Relaxed point defects in Cu3PSe2S2 (P-421m)

Each is one defect in a periodic cell, named by the atoms that it adds and removes. Nearby atoms may have rearranged, and its site needn't be the most stable one. Unless it was free, the lattice is the bulk crystal's, which may come from another functional.

One interstitial P atom (Cu24P9S16Se16, charge +1), loosely relaxed in r2SCAN:
65
Lattice="-10.6958 0 0 0 -10.6958 0 -5.3479 -5.3479 10.4939" pbc="T T T"
Cu -5.408 -10.606 0.001
Cu -2.786 -7.979 0.008
Cu -5.369 -5.326 0
Se -1.289 -9.268 1.314
Se -4.118 -1.395 1.32
Se -9.496 -6.707 1.364
Se -1.318 -3.965 1.432
Se -6.674 -3.899 1.363
Se -6.709 -9.266 1.451
Se -4.112 -6.68 1.469
Se -9.412 -1.381 1.454
Cu -2.372 -11 2.488
P -10.712 -8.026 2.739
P -5.653 -7.734 2.728
Cu -8.206 -5.173 2.684
P -5.36 -2.675 2.738
P -10.681 -2.714 2.763
Cu -8.052 -10.678 2.886
Cu -2.677 -5.33 2.884
S -6.881 -6.509 3.886
S -11.866 -12.22 3.971
S -6.568 -12.144 3.958
S -9.52 -9.241 3.989
S -11.933 -6.825 3.97
S -9.504 -3.895 4.001
S -4.149 -3.884 3.975
S -3.451 -9.942 4.126
P -4.838 -8.552 4.601
Cu -8.033 -13.354 5.24
Cu -8.038 -8.003 5.22
Cu -5.405 -5.34 5.222
Cu -2.702 -13.37 5.257
Cu -5.299 -10.759 5.293
Cu -10.726 -10.696 5.27
Cu -13.342 -8.083 5.3
Cu -10.726 -5.369 5.26
S -9.298 -11.955 6.52
S -6.875 -9.55 6.512
S -9.256 -6.565 6.524
S -3.859 -6.508 6.509
S -12.14 -4.097 6.519
S -6.844 -4.12 6.529
S -3.895 -12.025 6.66
S -12.08 -9.495 6.659
Cu -5.374 -8.038 7.552
Cu -10.72 -13.382 7.66
P -8.104 -10.76 7.749
Cu -10.665 -7.967 7.729
P -8.035 -5.359 7.731
Cu -5.438 -13.442 7.75
P -13.367 -10.728 7.785
P -13.328 -5.298 7.75
Se -14.702 -9.397 9.023
Se -6.714 -6.674 9.023
Se -14.681 -14.788 9.069
Se -9.327 -14.752 9.051
Se -12.073 -12.014 9.108
Se -6.791 -12.008 9.087
Se -9.318 -9.41 9.064
Se -12.088 -6.617 9.094
Cu -5.426 -10.655 10.435
Cu -13.451 -7.99 10.442
Cu -13.435 -13.362 10.479
Cu -8.001 -8.017 10.467
Cu -5.362 -5.414 10.488

S in place of one Cu atom (Cu23P8S17Se16, charge +1), loosely relaxed in r2SCAN:
64
Lattice="-10.6958 0 0 0 -10.6958 0 -5.3479 -5.3479 10.4939" pbc="T T T"
Cu -2.698 -8.037 0.028
Cu -5.46 -5.463 0.046
Cu -0.028 -5.369 0.03
Cu -8.102 -2.71 0.011
Cu -0.035 -0.005 0.004
Cu -8.056 -8.019 0.05
Se -6.643 -9.307 1.447
Se -1.308 -9.32 1.438
Se -6.664 -3.963 1.423
Se -1.319 -3.939 1.409
Se -9.418 -1.352 1.426
Se -4.068 -1.374 1.405
Se -9.423 -6.725 1.475
Se -4.055 -6.727 1.452
P -10.716 -2.652 2.741
P -5.346 -2.672 2.741
P -10.713 -8.042 2.783
P -5.326 -8.041 2.778
Cu -8.023 -10.678 2.862
Cu -2.677 -10.706 2.851
Cu -8.001 -5.341 2.869
Cu -2.638 -5.339 2.859
S -6.55 -12.144 3.944
S -11.92 -12.144 3.971
S -9.513 -9.29 4.001
S -4.137 -9.278 3.994
S -11.971 -6.859 3.98
S -6.547 -6.807 3.978
S -9.488 -3.862 3.956
S -4.118 -3.878 3.963
Cu -10.836 -5.274 5.119
Cu -8.013 -13.345 5.213
Cu -7.991 -8.106 5.184
Cu -5.31 -5.326 5.226
Cu -2.675 -2.673 5.247
Cu -10.749 -10.707 5.31
Cu -5.377 -10.697 5.276
Cu -2.709 -8.098 5.307
S -9.002 -6.247 6.218
S -3.961 -11.981 6.521
S -9.243 -11.938 6.513
S -3.908 -6.566 6.514
S -12.166 -4.131 6.549
S -6.693 -4.005 6.504
S -12.237 -9.558 6.608
S -6.833 -9.487 6.568
S -10.08 -7.446 7.35
Cu -10.668 -13.392 7.673
Cu -5.304 -13.373 7.682
P -13.426 -10.772 7.717
Cu -5.324 -8.046 7.675
P -13.396 -5.365 7.738
P -8.019 -10.77 7.759
P -7.836 -5.177 7.773
Se -14.653 -14.78 9.091
Se -9.311 -14.774 9.071
Se -12.125 -12.07 9.06
Se -6.716 -12.04 9.099
Se -9.322 -9.594 9.129
Se -14.693 -9.459 9.069
Se -12.156 -6.655 9.107
Se -6.73 -6.663 9.058
Cu -8.106 -8.07 10.436
Cu -10.785 -5.374 10.489

S in place of one P atom (Cu24P7S17Se16, charge +1), relaxed in r2SCAN:
64
Lattice="-10.6958 0 0 0 -10.6958 0 -5.3479 -5.3479 10.4939" pbc="T T T"
Cu -2.69 -2.681 0.01
Cu -8.031 -2.62 0.01
Se -1.391 -9.356 1.342
Se -9.342 -6.614 1.34
Se -6.658 -9.303 1.424
Se -4.068 -6.706 1.437
Se -1.294 -3.969 1.423
Se -6.639 -3.949 1.403
Se -4.066 -1.367 1.422
Se -9.425 -1.346 1.435
P -5.345 -2.674 2.749
Cu -2.655 -10.7 2.837
S -10.695 -8.022 2.809
P -5.351 -8.024 2.754
Cu -7.986 -5.347 2.823
P -10.692 -2.676 2.751
Cu -8.013 -10.683 2.883
Cu -2.657 -5.341 2.878
S -11.91 -12.165 3.97
S -6.549 -12.162 3.973
S -4.136 -9.249 3.969
S -11.95 -6.768 4.035
S -6.562 -6.813 3.975
S -9.468 -3.891 3.966
S -4.132 -3.898 3.979
S -9.418 -9.313 4.072
Cu -2.695 -13.362 5.24
Cu -5.336 -10.703 5.25
Cu -2.701 -8.001 5.238
Cu -10.712 -5.327 5.239
Cu -5.361 -5.339 5.246
Cu -8.024 -2.672 5.241
Cu -10.687 -10.713 5.253
Cu -8.025 -8.049 5.258
S -9.24 -11.927 6.518
S -3.897 -11.921 6.527
S -12.173 -9.485 6.509
S -6.795 -9.487 6.52
S -9.24 -6.556 6.515
S -3.908 -6.564 6.513
S -12.164 -4.118 6.51
S -6.81 -4.124 6.521
Cu -10.701 -8.04 7.643
Cu -10.7 -13.396 7.651
Cu -5.332 -13.407 7.669
P -13.364 -10.711 7.724
P -8.017 -10.708 7.725
Cu -5.333 -8.042 7.655
P -13.356 -5.365 7.725
P -8.012 -5.358 7.724
Se -9.306 -9.402 9.036
Se -14.634 -14.774 9.063
Se -9.316 -14.762 9.052
Se -12.057 -11.998 9.051
Se -6.716 -12.003 9.058
Se -14.628 -9.385 9.054
Se -12.061 -6.655 9.053
Se -6.732 -6.674 9.055
Cu -5.328 -10.678 10.449
Cu -10.721 -16.036 10.489
Cu -5.41 -16.026 10.476
Cu -8.05 -13.355 10.474
Cu -13.389 -13.313 10.49
Cu -10.692 -10.686 10.477

Se in place of one Cu atom (Cu23P8S16Se17, charge +1), loosely relaxed in r2SCAN:
64
Lattice="-10.6958 0 0 0 -10.6958 0 -5.3479 -5.3479 10.4939" pbc="T T T"
Cu -8.06 -8.004 0.033
Cu -2.709 -8.034 0.019
Cu -5.464 -5.458 0.04
Cu -0.022 -5.371 0.022
Cu -2.715 -2.706 -0.001
Cu -5.402 -10.679 0.051
Se -1.313 -9.314 1.43
Se -4.064 -6.731 1.448
Se -6.665 -3.976 1.423
Se -1.298 -3.958 1.424
Se -9.418 -1.362 1.394
Se -4.066 -1.377 1.414
Se -6.665 -9.293 1.452
Se -9.423 -6.723 1.465
P -10.701 -2.653 2.733
P -5.351 -2.678 2.74
Cu -8.049 -10.684 2.849
P -10.709 -8.041 2.776
P -5.334 -8.043 2.78
Cu -2.673 -10.697 2.853
Cu -2.647 -5.35 2.852
Cu -8.003 -5.348 2.875
S -6.555 -12.136 3.928
S -11.909 -12.139 3.956
S -9.509 -9.277 4.009
S -4.141 -9.282 3.99
S -11.965 -6.865 3.983
S -6.55 -6.822 3.982
S -9.487 -3.861 3.955
S -4.118 -3.884 3.952
Cu -10.839 -5.286 5.127
Cu -8.03 -8.085 5.245
Cu -5.326 -5.325 5.208
Cu -7.997 -2.657 5.203
Cu -2.677 -2.659 5.217
Cu -10.747 -10.711 5.296
Cu -5.376 -10.703 5.269
Cu -2.702 -8.113 5.294
S -8.975 -6.201 6.192
S -3.968 -11.991 6.513
S -9.244 -11.948 6.499
S -3.907 -6.572 6.489
S -12.178 -4.12 6.521
S -6.665 -3.985 6.517
S -12.249 -9.584 6.592
S -6.835 -9.5 6.555
Se -10.109 -7.483 7.627
Cu -10.675 -13.386 7.662
Cu -5.297 -13.352 7.705
P -13.435 -10.786 7.709
P -8.006 -10.795 7.731
Cu -5.329 -8.043 7.66
P -13.417 -5.345 7.695
P -7.842 -5.179 7.741
Se -12.121 -12.068 9.049
Se -14.7 -9.465 9.049
Se -6.735 -6.673 9.043
Se -14.647 -14.793 9.092
Se -9.31 -14.769 9.053
Se -6.726 -12.033 9.108
Se -12.15 -6.606 9.144
Se -9.276 -9.605 9.165
Cu -13.426 -8.081 10.481
Cu -5.411 -5.354 10.486

Se in place of one P atom (Cu24P7S16Se17, charge +1, atomic moments summing to 1.7 μB), loosely relaxed in r2SCAN:
64
Lattice="-10.6958 0 0 0 -10.6958 0 -5.3479 -5.3479 10.4939" pbc="T T T"
Cu -5.359 -10.696 0.01
Cu -2.697 -2.684 0.023
Se -1.408 -9.455 1.253
Se -9.254 -6.6 1.271
Se -6.653 -9.308 1.416
Se -4.061 -6.709 1.419
Se -6.636 -3.962 1.411
Se -1.297 -3.978 1.42
Se -9.398 -1.375 1.416
Se -4.06 -1.371 1.435
P -5.334 -8.028 2.747
P -10.688 -2.683 2.747
P -5.352 -2.672 2.746
Cu -2.671 -10.686 2.843
Se -10.691 -8.016 2.755
Cu -8.004 -5.328 2.846
Cu -7.99 -10.713 2.858
Cu -2.721 -5.294 2.878
S -11.902 -12.159 3.966
S -6.549 -12.153 3.965
S -4.119 -9.243 3.987
S -6.561 -6.823 3.966
S -9.464 -3.891 3.983
S -4.147 -3.882 3.979
S -9.308 -9.408 4.111
S -12.115 -6.595 4.151
Cu -2.696 -13.357 5.231
Cu -5.327 -10.703 5.243
Cu -5.375 -5.332 5.23
Cu -8.012 -2.673 5.238
Cu -10.683 -10.715 5.276
Cu -7.999 -8.045 5.287
Cu -2.745 -7.972 5.297
Cu -10.72 -5.278 5.289
S -9.228 -11.946 6.534
S -3.899 -11.931 6.527
S -12.177 -9.474 6.484
S -6.772 -9.506 6.54
S -9.249 -6.561 6.49
S -6.802 -4.121 6.521
S -3.956 -6.53 6.556
S -12.184 -4.081 6.551
Cu -10.711 -8.037 7.635
Cu -10.697 -13.38 7.661
Cu -5.356 -13.384 7.685
P -13.36 -10.707 7.709
P -8.003 -10.724 7.735
Cu -5.359 -8.038 7.663
P -13.371 -5.35 7.736
P -8.016 -5.365 7.706
Se -9.326 -14.784 9.031
Se -12.038 -11.973 9.046
Se -14.631 -9.39 9.031
Se -9.299 -9.396 9.029
Se -14.65 -14.764 9.071
Se -6.724 -12.006 9.097
Se -6.759 -6.691 9.051
Se -12.057 -6.644 9.057
Cu -13.328 -13.356 10.432
Cu -5.352 -5.413 10.423
Cu -8.076 -13.379 10.461
Cu -10.677 -10.674 10.473
Cu -5.332 -10.669 10.454
Cu -13.357 -8 10.48

Cu in place of one S atom (Cu25P8S15Se16, charge +1), loosely relaxed in r2SCAN:
64
Lattice="-10.6958 0 0 0 -10.6958 0 -5.3479 -5.3479 10.4939" pbc="T T T"
Cu -8.017 -7.974 0.021
Cu -10.694 -5.276 0.046
Se -6.636 -9.298 1.418
Se -1.298 -9.333 1.395
Se -9.423 -6.714 1.44
Se -4.037 -6.742 1.388
Se -1.324 -3.913 1.418
Se -9.367 -1.355 1.436
Se -4.067 -1.359 1.434
Se -6.658 -3.995 1.457
P -10.7 -8.051 2.736
P -5.308 -8.034 2.711
P -10.709 -2.631 2.726
Cu -2.639 -5.365 2.849
P -5.342 -2.689 2.759
Cu -2.653 -10.698 2.853
Cu -8.015 -10.625 2.886
Cu -8.039 -5.368 2.963
S -11.922 -12.162 3.97
S -6.549 -12.151 3.953
S -9.539 -9.292 4.018
S -4.141 -9.259 3.955
S -11.952 -6.892 3.97
S -9.453 -3.901 4.027
S -4.111 -3.91 3.969
S -6.624 -6.755 4.086
Cu -7.871 -8.32 5.027
Cu -11.02 -5.175 4.951
Cu -5.371 -10.672 5.242
Cu -10.717 -10.766 5.282
Cu -2.754 -8.048 5.259
Cu -5.366 -5.293 5.297
Cu -13.363 -2.697 5.251
Cu -7.98 -2.705 5.26
Cu -8.473 -5.815 5.468
S -9.213 -11.915 6.519
S -3.922 -11.934 6.51
S -12.233 -9.55 6.479
S -3.898 -6.554 6.515
S -6.77 -9.453 6.576
S -12.13 -4.113 6.55
S -6.64 -3.927 6.618
P -7.953 -5.288 7.585
Cu -10.662 -13.353 7.68
P -13.406 -10.752 7.733
P -8.008 -10.712 7.736
Cu -5.331 -7.982 7.731
P -13.356 -5.373 7.728
Cu -5.243 -13.273 7.77
Cu -11.102 -8.461 8.01
Se -9.283 -14.756 9.005
Se -6.728 -6.57 9.02
Se -14.597 -14.761 9.082
Se -12.06 -11.994 9.07
Se -6.706 -11.934 9.124
Se -14.646 -9.407 9.062
Se -9.26 -9.363 9.061
Se -12.014 -6.627 9.082
Cu -7.997 -13.4 10.424
Cu -10.649 -15.993 10.485
Cu -10.685 -10.652 10.473
Cu -13.336 -8.019 10.479
Cu -8.011 -7.908 10.472
Cu -15.999 -5.353 10.483

Cu in place of one S atom (Cu25P8S15Se16, charge -1), loosely relaxed in r2SCAN:
64
Lattice="-10.6958 0 0 0 -10.6958 0 -5.3479 -5.3479 10.4939" pbc="T T T"
Cu -8.035 -2.587 0.025
Cu -2.625 -2.557 0.035
Cu -7.94 -7.9 0.063
Cu -10.724 -5.234 0.063
Se -1.322 -9.281 1.364
Se -9.435 -6.693 1.415
Se -4.072 -6.678 1.356
Se -4.128 -1.354 1.384
Se -9.417 -1.202 1.364
Se -6.635 -9.293 1.45
Se -6.711 -3.972 1.455
Se -1.266 -3.822 1.455
P -10.739 -8.011 2.714
P -5.259 -8.033 2.708
P -5.391 -2.664 2.748
Cu -2.714 -10.663 2.779
Cu -2.632 -5.273 2.774
P -10.58 -2.548 2.831
Cu -8.059 -10.616 2.907
Cu -7.937 -5.509 2.91
S -12.013 -12.037 3.881
S -4.13 -9.306 3.931
S -12.086 -6.914 3.887
S -4.129 -3.876 3.931
S -6.643 -12.212 3.984
S -9.568 -9.229 4.036
S -6.453 -6.833 3.967
S -9.198 -4.518 4.435
Cu -7.775 -8.358 4.906
Cu -11.148 -5.32 5.008
Cu -10.738 -10.779 5.24
Cu -5.427 -10.7 5.195
Cu -5.337 -5.283 5.245
Cu -2.658 -2.646 5.182
Cu -2.786 -8.092 5.273
Cu -8.007 -2.83 5.378
Cu -8.728 -6.12 5.807
S -9.216 -11.931 6.463
S -3.921 -11.9 6.49
S -12.236 -9.552 6.479
S -3.896 -6.55 6.503
S -12.173 -4.089 6.507
S -6.768 -9.444 6.555
S -6.56 -4.043 6.693
Cu -10.641 -13.397 7.66
P -13.42 -10.735 7.743
P -8.024 -10.708 7.703
Cu -5.299 -7.979 7.712
P -7.86 -5.411 7.673
P -13.373 -5.329 7.714
Cu -5.24 -13.252 7.765
Cu -11.091 -8.415 7.983
Se -9.229 -14.778 9.004
Se -12.014 -11.978 9.041
Se -9.237 -9.302 9.028
Se -14.526 -14.667 9.075
Se -6.708 -11.91 9.107
Se -14.643 -9.389 9.087
Se -12.026 -6.6 9.064
Se -6.615 -6.605 9.145
Cu -15.997 -15.879 10.416
Cu -8.035 -13.337 10.427
Cu -10.71 -10.547 10.42
Cu -10.676 -15.938 10.454

Cu in place of one S atom (Cu25P8S15Se16, charge -3), relaxed in r2SCAN:
64
Lattice="-10.6958 0 0 0 -10.6958 0 -5.3479 -5.3479 10.4939" pbc="T T T"
Cu -5.181 -5.262 0.013
Cu -2.525 -7.881 0.076
Cu -10.656 -5.268 0.069
Se -9.405 -6.808 1.341
Se -9.3 -1.334 1.342
Se -6.531 -9.29 1.429
Se -1.207 -9.303 1.364
Se -6.625 -3.986 1.423
Se -4.118 -1.456 1.357
Se -3.921 -6.66 1.469
Se -1.303 -3.956 1.47
Cu -2.627 -10.774 2.633
Cu -8.137 -5.328 2.69
P -10.66 -2.563 2.671
Cu -7.899 -10.659 2.84
P -10.667 -8.054 2.776
P -5.333 -2.724 2.807
P -5.262 -7.977 2.871
Cu -2.553 -5.36 3.046
S -11.964 -12.138 3.842
S -3.971 -9.403 3.805
S -9.445 -3.783 3.819
S -6.539 -12.164 3.995
S -9.555 -9.431 3.952
S -4.194 -3.987 4.102
S -11.876 -6.871 4.157
S -7.411 -6.401 4.484
Cu -11.006 -5.014 4.906
Cu -7.942 -8.447 5.011
Cu -5.235 -10.689 5.186
Cu -2.831 -8.076 5.229
Cu -13.251 -2.842 5.191
Cu -10.787 -10.815 5.271
Cu -8.021 -2.7 5.254
Cu -5.531 -5.4 5.35
Cu -8.921 -6.098 6.014
S -3.848 -11.973 6.499
S -9.253 -11.935 6.517
S -12.261 -9.575 6.467
S -6.7 -9.484 6.495
S -4.258 -6.866 6.471
S -11.751 -3.808 6.581
S -6.759 -3.908 6.707
P -13.407 -5.398 7.321
Cu -5.225 -13.304 7.75
P -7.968 -10.719 7.65
Cu -10.523 -13.19 7.834
P -13.409 -10.759 7.758
Cu -5.543 -8.081 7.775
P -8.081 -5.179 7.786
Cu -11.08 -8.398 7.917
Se -9.237 -9.327 8.95
Se -12.023 -6.557 8.905
Se -14.52 -14.801 8.957
Se -6.643 -11.897 9.069
Se -14.654 -9.379 9.08
Se -6.766 -6.528 9.139
Se -12.026 -11.91 9.174
Se -9.235 -14.612 9.267
Cu -15.915 -16.001 10.414
Cu -13.258 -13.452 10.44
Cu -13.219 -7.966 10.379
Cu -10.695 -5.328 10.444
Cu -7.978 -8.024 10.491

Cu in place of one S atom (Cu25P8S15Se16, charge -2, atomic moments summing to 0.7 μB), loosely relaxed in r2SCAN:
64
Lattice="-10.6958 0 0 0 -10.6958 0 -5.3479 -5.3479 10.4939" pbc="T T T"
Cu -5.294 -10.683 0.006
Cu -7.931 -8.045 0.026
Cu -2.543 -7.917 0.002
Cu -10.644 -5.255 0.046
Se -6.516 -9.279 1.43
Se -1.235 -9.304 1.354
Se -9.401 -6.754 1.373
Se -3.928 -6.689 1.411
Se -6.624 -3.997 1.426
Se -4.071 -1.46 1.379
Se -9.314 -1.343 1.382
Se -1.293 -3.959 1.467
Cu -2.612 -10.762 2.69
P -10.665 -8.058 2.74
Cu -8.13 -5.275 2.745
P -10.676 -2.578 2.696
Cu -7.882 -10.646 2.825
P -5.328 -2.725 2.785
P -5.253 -7.952 2.862
Cu -2.599 -5.386 2.958
S -3.971 -9.375 3.829
S -11.97 -12.15 3.881
S -9.568 -9.44 3.916
S -9.474 -3.787 3.879
S -6.537 -12.176 3.97
S -11.877 -6.893 4.069
S -4.206 -3.999 4.058
S -7.39 -6.431 4.479
Cu -11.019 -5.075 4.913
Cu -7.967 -8.47 4.986
Cu -5.275 -10.676 5.166
Cu -2.792 -8.057 5.233
Cu -13.324 -2.808 5.176
Cu -10.786 -10.806 5.27
Cu -8.017 -2.684 5.259
Cu -5.562 -5.394 5.36
Cu -8.894 -6.16 6.012
S -4.114 -6.713 6.432
S -9.252 -11.919 6.512
S -3.865 -11.948 6.487
S -12.245 -9.558 6.473
S -6.725 -9.482 6.486
S -11.915 -3.929 6.563
S -6.757 -3.9 6.704
P -13.353 -5.369 7.553
Cu -5.222 -13.293 7.74
P -13.402 -10.753 7.749
P -7.971 -10.708 7.675
Cu -5.439 -8.03 7.669
Cu -10.577 -13.259 7.763
P -8.069 -5.196 7.769
Cu -11.056 -8.399 7.926
Se -14.532 -14.762 9.034
Se -14.648 -9.365 9.049
Se -9.226 -9.328 8.987
Se -11.985 -6.591 9.01
Se -12.038 -11.942 9.135
Se -6.64 -11.89 9.073
Se -6.721 -6.542 9.084
Se -9.261 -14.637 9.217
Cu -13.258 -7.995 10.435
Cu -15.935 -5.327 10.448
Cu -10.574 -10.635 10.483
Cu -7.927 -7.997 10.48

Cu in place of one Se atom (Cu25P8S16Se15, charge +1), relaxed in r2SCAN:
64
Lattice="-10.6958 0 0 0 -10.6958 0 -5.3479 -5.3479 10.4939" pbc="T T T"
Cu -5.402 -10.654 0.004
Cu -2.663 -8.042 0.003
Cu -5.271 -5.304 0.002
Cu -2.645 -2.695 0.027
Se -6.74 -9.28 1.431
Se -1.282 -9.295 1.447
Cu -9.356 -6.652 1.436
Se -4.061 -6.738 1.425
Se -1.275 -4.056 1.439
Se -6.635 -3.951 1.37
Se -9.421 -1.376 1.416
Se -4.066 -1.364 1.402
P -10.623 -7.953 2.718
P -5.371 -8.007 2.749
P -10.666 -2.702 2.743
Cu -2.674 -10.689 2.829
P -5.342 -2.67 2.757
Cu -8.069 -10.692 2.889
Cu -2.665 -5.402 2.894
Cu -7.868 -5.185 2.96
S -11.901 -12.203 3.932
S -6.57 -12.158 3.959
S -9.525 -9.256 3.979
S -4.171 -9.237 3.969
S -11.907 -6.829 3.998
S -6.618 -6.811 3.966
S -9.468 -3.946 3.993
S -4.135 -3.903 3.969
Cu -10.695 -10.764 5.245
Cu -8.09 -8.038 5.241
Cu -2.696 -8.046 5.237
Cu -5.391 -5.339 5.237
Cu -8.024 -2.692 5.242
Cu -2.693 -2.67 5.239
Cu -5.367 -10.695 5.252
Cu -10.732 -5.356 5.263
S -9.251 -11.952 6.537
S -3.906 -11.918 6.503
S -12.151 -9.498 6.477
S -6.826 -9.48 6.508
S -9.254 -6.559 6.52
S -3.908 -6.556 6.502
S -12.177 -4.122 6.524
S -6.815 -4.134 6.545
Cu -10.708 -8.043 7.637
Cu -10.74 -13.392 7.697
Cu -5.349 -13.385 7.654
P -13.357 -10.711 7.681
P -8.015 -10.709 7.72
Cu -5.343 -8.039 7.651
P -13.372 -5.355 7.718
P -8.024 -5.372 7.74
Se -14.59 -9.38 9.028
Se -9.286 -9.384 9.031
Se -12.061 -6.639 9.043
Se -9.305 -14.758 9.059
Se -14.683 -14.749 9.066
Se -6.722 -12.018 9.069
Se -12.039 -11.926 9.082
Se -6.71 -6.663 9.071
Cu -13.279 -13.378 10.367
Cu -5.382 -10.546 10.351
Cu -5.382 -16.027 10.489
Cu -13.353 -7.955 10.491

Cu in place of one Se atom (Cu25P8S16Se15, charge -1), loosely relaxed in r2SCAN:
64
Lattice="-10.6958 0 0 0 -10.6958 0 -5.3479 -5.3479 10.4939" pbc="T T T"
Cu -10.714 -10.561 0.062
Cu -10.297 -5.262 0.05
Cu -2.459 -8.037 0.158
Cu -10.427 -7.616 0.713
Se -6.634 -3.977 1.331
Se -4.102 -1.428 1.329
Se -6.773 -9.195 1.383
Se -4.046 -6.739 1.38
Se -1.173 -4.073 1.375
Se -9.422 -1.37 1.42
Se -1.379 -9.493 1.69
P -5.392 -7.985 2.729
P -10.692 -2.718 2.74
P -5.37 -2.692 2.714
Cu -8.047 -10.671 2.843
P -10.647 -8.052 2.83
Cu -2.62 -5.403 2.812
Cu -2.881 -10.873 2.925
Cu -7.803 -5.127 3.012
S -11.965 -12.293 3.949
S -6.584 -12.176 3.929
S -4.148 -3.948 3.906
S -4.218 -9.223 3.966
S -11.921 -6.825 4.029
S -6.652 -6.809 3.964
S -9.482 -3.981 3.964
S -9.495 -9.3 4.073
Cu -10.841 -10.74 5.154
Cu -5.423 -10.691 5.23
Cu -2.758 -8.003 5.221
Cu -5.418 -5.33 5.222
Cu -8.095 -2.663 5.21
Cu -8.089 -8.038 5.312
Cu -10.719 -5.359 5.283
Cu -2.784 -2.76 5.26
S -9.379 -11.908 6.397
S -12.19 -9.46 6.446
S -3.914 -11.892 6.468
S -6.858 -9.498 6.501
S -3.937 -6.541 6.517
S -12.178 -4.133 6.538
S -6.819 -4.071 6.522
S -9.229 -6.513 6.557
Cu -10.687 -13.386 7.638
Cu -5.329 -13.387 7.603
Cu -10.709 -8.069 7.642
Cu -5.463 -8.026 7.632
P -8.007 -10.884 7.692
P -13.362 -10.677 7.676
P -13.366 -5.379 7.746
P -8.014 -5.303 7.767
Se -12.052 -11.947 9.026
Se -9.262 -9.415 8.963
Se -14.594 -9.295 8.957
Se -12.008 -6.631 9.045
Se -14.649 -14.724 9.059
Se -9.236 -14.644 9.102
Se -6.703 -6.595 9.101
Se -6.26 -12.153 9.401
Cu -13.449 -13.168 10.436
Cu -10.607 -10.667 10.414
Cu -10.722 -15.919 10.487
Cu -7.946 -8.11 10.471
Cu -13.351 -7.939 10.482

Cu in place of one Se atom (Cu25P8S16Se15, charge -3), loosely relaxed in r2SCAN:
64
Lattice="-10.6958 0 0 0 -10.6958 0 -5.3479 -5.3479 10.4939" pbc="T T T"
Cu -10.656 -10.626 0.001
Cu -2.488 -8.077 0.149
Cu -9.879 -7.268 0.908
Se -9.115 -1.091 1.339
Se -7.064 -9.552 1.391
Se -3.87 -6.643 1.409
Se -6.606 -3.983 1.352
Se -4.124 -1.389 1.364
Se -1.418 -4.112 1.46
Se -1.299 -9.509 1.651
P -5.434 -7.987 2.541
P -10.751 -2.64 2.591
P -5.357 -2.695 2.749
P -10.628 -8.056 2.784
Cu -2.799 -10.822 2.928
Cu -2.642 -5.416 3.005
Cu -7.857 -5.119 3.022
Cu -8.095 -10.753 3.216
S -4.236 -9.203 3.865
S -6.653 -6.778 3.926
S -9.568 -3.975 3.875
S -12.011 -12.284 3.974
S -6.549 -12.234 4.048
S -4.163 -3.933 3.998
S -11.905 -6.881 4.06
S -9.561 -9.271 4.166
Cu -10.873 -10.776 5.2
Cu -5.419 -10.599 5.179
Cu -2.79 -8.064 5.167
Cu -8.192 -2.71 5.161
Cu -8.04 -8.02 5.265
Cu -10.741 -5.346 5.25
Cu -5.464 -5.349 5.252
Cu -2.765 -2.722 5.314
S -9.382 -11.933 6.429
S -3.945 -6.59 6.45
S -3.961 -11.853 6.474
S -12.253 -9.504 6.47
S -6.868 -9.494 6.498
S -9.205 -6.483 6.523
S -12.161 -4.127 6.521
S -6.865 -4.048 6.542
Cu -10.67 -8.119 7.526
Cu -5.421 -13.278 7.559
Cu -5.479 -8.031 7.638
Cu -10.743 -13.351 7.709
P -7.954 -10.944 7.715
P -13.43 -10.678 7.716
P -13.358 -5.436 7.669
P -8.041 -5.294 7.779
Se -14.707 -14.797 8.832
Se -9.272 -9.441 8.891
Se -11.928 -6.666 8.915
Se -14.577 -9.191 9.019
Se -12.073 -11.91 9.125
Se -6.733 -6.61 9.124
Se -9.27 -14.63 9.152
Se -5.996 -12.344 9.641
Cu -13.213 -13.593 10.183
Cu -15.996 -10.304 10.402
Cu -10.8 -15.92 10.47
Cu -10.517 -10.67 10.471
Cu -8.039 -8.103 10.463
Cu -13.227 -7.869 10.485

Cu in place of one P atom (Cu25P7S16Se16, charge -4), loosely relaxed in r2SCAN:
64
Lattice="-10.6958 0 0 0 -10.6958 0 -5.3479 -5.3479 10.4939" pbc="T T T"
Cu -2.693 -8.047 0.019
Cu -10.635 -5.337 0.001
Cu -2.706 -2.674 0.016
Cu -5.359 -0.007 0.01
Se -6.652 -9.306 1.408
Se -1.334 -9.348 1.355
Se -9.365 -6.695 1.359
Se -4.059 -6.707 1.415
Se -6.652 -3.972 1.438
Se -1.305 -3.987 1.411
Se -9.424 -1.366 1.393
Se -4.056 -1.363 1.465
P -5.344 -8.023 2.749
P -10.69 -2.687 2.743
Cu -2.624 -10.643 2.785
Cu -10.707 -8.016 2.836
Cu -8.067 -5.385 2.767
P -5.351 -2.679 2.763
Cu -8.021 -10.698 2.906
Cu -2.668 -5.355 2.935
S -11.896 -12.156 3.947
S -6.586 -12.117 3.937
S -9.37 -9.352 4.039
S -4.107 -9.229 3.96
S -6.562 -6.81 3.953
S -9.474 -3.904 3.964
S -4.101 -3.915 3.96
S -12.023 -6.702 4.057
Cu -8.028 -13.351 5.224
Cu -2.684 -13.352 5.23
Cu -10.665 -10.686 5.243
Cu -5.336 -10.684 5.216
Cu -5.36 -5.33 5.232
Cu -8.034 -8.065 5.254
Cu -2.7 -7.939 5.285
Cu -10.777 -5.326 5.268
S -12.176 -9.478 6.448
S -9.24 -6.543 6.433
S -9.244 -11.949 6.548
S -3.927 -11.933 6.523
S -6.768 -9.49 6.544
S -6.8 -4.099 6.521
S -3.978 -6.557 6.563
S -12.163 -4.051 6.558
Cu -10.695 -8.021 7.594
Cu -10.662 -13.402 7.66
Cu -5.346 -13.395 7.73
P -13.346 -10.703 7.702
P -7.975 -10.749 7.726
Cu -5.343 -8.064 7.659
P -8.023 -5.376 7.707
P -13.396 -5.325 7.724
Se -9.309 -14.778 9.044
Se -12.031 -11.991 9.032
Se -14.631 -9.401 9.026
Se -9.301 -9.401 9.012
Se -12.052 -6.658 9.042
Se -6.741 -6.695 9.043
Se -14.648 -14.756 9.142
Se -6.705 -12.01 9.149
Cu -13.351 -13.298 10.479
Cu -10.69 -10.674 10.473
Cu -13.367 -8.005 10.484
Cu -5.428 -5.35 10.465
